Relaxed surfaces of AsSb3O6 (P21)

Miller indices refer to the conventional cell with roughly a = 4.8 Å, b = 12.3 Å, c = 5.3 Å, beta = 90.5°. A slab's termination, or an adsorbate's site, needn't be the most stable one. Unless it was free, the lattice is the bulk crystal's, which may come from another functional.

A (100) slab (6 As, 36 O and 18 Sb atoms), relaxed in r2SCAN+rVV10:
60
Lattice="5.3548 0 0 0 12.4562 0 0 0 28.2373" pbc="T T F"
Sb 2.444 1.694 7.117
As 4.78 4.637 7.302
O 0.796 0.684 7.611
O 3.25 5.427 7.739
O 4.293 3.04 7.962
O 1.604 3.073 8.225
O 3.433 0.732 8.567
O 0.369 5.327 8.675
Sb 5.223 1.565 9.09
Sb 3.177 10.959 9.174
Sb 2.197 4.747 9.286
Sb 0.177 7.809 9.304
O 1.964 6.94 9.875
O 4.961 11.622 9.863
O 3.82 9.274 10.159
O 1.142 9.337 10.279
O 2.125 11.65 10.736
O 4.651 6.969 10.846
As 0.578 10.817 11.152
Sb 2.957 7.907 11.325
Sb 2.392 1.675 12.005
As 4.778 4.609 12.175
O 0.699 0.737 12.495
O 3.231 5.448 12.589
O 4.2 3.132 13.046
O 1.524 3.067 13.132
O 3.381 0.737 13.473
O 0.393 5.408 13.47
Sb 5.164 1.602 14.022
Sb 2.176 4.734 14.139
Sb 3.171 10.962 14.099
Sb 0.184 7.83 14.215
O 1.966 6.965 14.764
O 4.955 11.636 14.767
O 3.824 9.295 15.105
O 1.148 9.36 15.192
O 2.117 11.676 15.649
O 4.649 6.965 15.743
As 0.569 10.837 16.062
Sb 2.955 7.903 16.232
Sb 2.391 1.678 16.912
As 4.77 4.589 17.086
O 0.697 0.741 17.391
O 3.222 5.422 17.501
O 4.205 3.109 17.959
O 1.527 3.046 18.078
O 3.383 0.712 18.362
O 0.386 5.394 18.374
Sb 5.171 1.581 18.933
Sb 3.151 10.975 18.951
Sb 2.171 4.731 19.063
Sb 0.124 7.793 19.147
O 4.978 11.555 19.562
O 1.915 6.96 19.671
O 3.743 9.301 20.012
O 1.055 9.268 20.275
O 2.097 11.656 20.499
O 4.552 6.912 20.627
As 0.568 10.865 20.935
Sb 2.903 7.922 21.12

A (100) slab (6 As, 36 O and 18 Sb atoms), relaxed in r2SCAN+rVV10:
60
Lattice="5.3548 0 0 0 12.4562 0 0 0 28.8727" pbc="T T F"
Sb 0.353 7.794 7.298
Sb 3.148 10.825 7.287
O 2.052 6.928 7.839
O 4.848 11.695 7.905
O 1.152 9.509 8.011
O 3.838 9.18 8.096
O 2.104 11.662 8.78
O 4.824 6.975 8.854
As 0.508 10.863 9.098
Sb 3.05 7.711 9.322
Sb 2.335 1.613 9.826
As 4.831 4.597 10.005
O 0.622 0.737 10.339
O 3.257 5.464 10.377
O 1.504 3.054 10.946
O 4.178 3.188 10.937
O 3.332 0.747 11.327
O 0.434 5.415 11.298
Sb 5.101 1.611 11.875
Sb 2.211 4.684 11.933
Sb 3.154 10.917 12.044
Sb 0.24 7.841 12.124
O 2.013 6.974 12.656
O 4.929 11.649 12.688
O 3.85 9.292 13.053
O 1.169 9.394 13.084
O 4.71 6.964 13.648
O 2.106 11.683 13.583
As 0.547 10.842 13.978
Sb 3 7.853 14.153
Sb 2.341 1.625 14.72
As 4.793 4.614 14.895
O 0.63 0.736 15.225
O 3.234 5.455 15.29
O 1.49 3.064 15.82
O 4.171 3.166 15.789
O 3.327 0.745 16.217
O 0.411 5.421 16.185
Sb 5.1 1.613 16.749
Sb 2.187 4.689 16.829
Sb 3.129 10.912 16.94
Sb 0.239 7.839 16.998
O 2.008 6.975 17.545
O 4.907 11.643 17.575
O 3.836 9.282 17.926
O 1.163 9.416 17.936
O 4.718 6.965 18.534
O 2.084 11.692 18.495
As 0.509 10.825 18.867
Sb 3.005 7.841 19.046
Sb 2.29 1.483 19.55
As 4.832 4.635 19.774
O 0.516 0.747 20.018
O 3.236 5.434 20.093
O 1.502 2.952 20.777
O 4.189 3.281 20.862
O 3.288 0.7 21.034
O 0.492 5.467 20.967
Sb 4.988 1.566 21.575
Sb 2.192 4.597 21.586

A (110) slab (6 As, 36 O and 18 Sb atoms), relaxed in r2SCAN+rVV10 with the first 20 atoms held:
60
Lattice="5.3548 0 0 0.0073 13.3727 0 0 0 26.6576" pbc="T T F"
Sb 0.204 8.149 11.672
Sb 2.378 1.414 11.9
O 1.982 7.134 11.862
O 0.683 0.37 12.037
Sb 3.179 11.08 12.723
O 4.672 6.773 12.763
O 3.373 0.025 12.944
O 3.842 9.165 13.041
As 4.781 4.107 13.115
O 1.161 9.213 13.142
O 4.194 2.421 13.412
O 1.513 2.317 13.455
Sb 2.977 7.448 13.571
O 4.954 11.473 13.605
Sb 5.15 0.642 13.772
O 3.23 4.741 13.798
O 2.125 11.181 14.431
As 0.574 10.251 14.503
O 0.401 4.397 14.603
Sb 2.176 3.51 14.986
Sb 0.33 9.902 7.16
O 2.057 8.946 7.347
Sb 2.371 3.237 7.363
O 0.692 2.179 7.482
Sb 3.158 12.841 8.185
O 4.803 8.596 8.338
O 1.157 11.216 8.441
O 3.339 1.876 8.45
O 3.869 10.97 8.497
As 4.818 5.945 8.551
O 1.528 4.249 8.809
O 4.203 4.254 8.804
Sb 3.041 9.198 9.021
O 4.897 13.329 9.136
Sb 5.129 2.442 9.2
O 3.264 6.591 9.252
As 0.555 12.07 9.92
O 2.112 12.992 9.899
O 0.407 6.189 10.079
Sb 2.207 5.328 10.399
Sb 0.19 6.326 16.23
O 1.966 5.325 16.429
Sb 2.361 12.943 16.376
O 0.643 11.978 16.542
Sb 3.155 9.232 17.212
O 4.652 4.944 17.298
O 3.367 11.576 17.403
As 4.824 2.307 17.646
O 3.797 7.338 17.589
O 1.109 7.315 17.789
O 4.217 0.628 18.043
O 4.964 9.647 18.007
O 1.566 0.391 18.056
Sb 2.967 5.611 18.137
O 3.229 2.929 18.242
Sb 5.112 12.148 18.292
O 2.112 9.403 18.905
As 0.586 8.5 19.016
O 0.455 2.624 19.107
Sb 2.186 1.679 19.388

A (120) slab (6 As, 36 O and 18 Sb atoms), relaxed in r2SCAN+rVV10 with the first 22 atoms held:
60
Lattice="5.3548 0 0 0.0146 15.8065 0 0 0 27.7354" pbc="T T F"
O 4.679 8.979 11.734
O 3.237 6.737 12.143
Sb 2.984 9.394 12.701
O 3.849 11.192 12.685
O 0.408 6.176 12.815
O 1.168 11.209 12.796
Sb 2.183 5.216 12.927
Sb 3.186 13.117 12.93
O 0.683 0.059 13.036
Sb 2.378 1.098 13.204
O 3.387 15.275 13.807
O 4.961 13.241 13.888
As 0.581 11.813 14.398
O 2.132 12.724 14.595
O 1.982 6.589 14.808
Sb 5.165 15.629 14.776
O 4.194 1.629 14.942
Sb 0.204 7.616 14.917
O 1.513 1.518 14.953
As 4.781 3.33 15.14
O 4.672 5.984 15.568
O 3.23 3.741 15.977
O 2.295 12.958 6.968
Sb 0.528 13.779 7.159
O 4.99 12.129 7.729
Sb 3.242 12.377 8.6
O 1.228 14.456 8.911
O 3.921 14.14 9.135
Sb 3.194 0.249 9.165
O 0.735 3.017 9.215
Sb 2.407 4.081 9.416
O 3.385 2.454 10.031
O 4.931 0.447 10.204
As 0.603 14.824 10.576
O 2.135 15.779 10.835
Sb 5.173 2.808 10.939
O 4.216 4.64 11.048
O 1.992 9.543 11.009
O 1.541 4.572 11.105
Sb 0.294 10.551 11.104
As 4.786 6.358 11.293
Sb 2.978 6.375 16.537
O 3.825 8.185 16.544
Sb 2.116 2.25 16.675
O 0.396 3.216 16.652
O 1.141 8.154 16.673
Sb 3.158 10.094 16.709
O 0.729 12.855 16.903
Sb 2.41 13.885 17.06
O 4.966 10.272 17.625
O 3.419 12.268 17.561
As 0.603 8.869 18.217
O 2.115 9.788 18.388
Sb 5.154 12.501 18.588
O 4.317 14.412 18.722
O 1.669 14.118 18.924
As 4.808 0.303 18.952
O 3.229 0.744 19.654
O 0.409 0.189 20.464
Sb 2.19 15.109 20.524
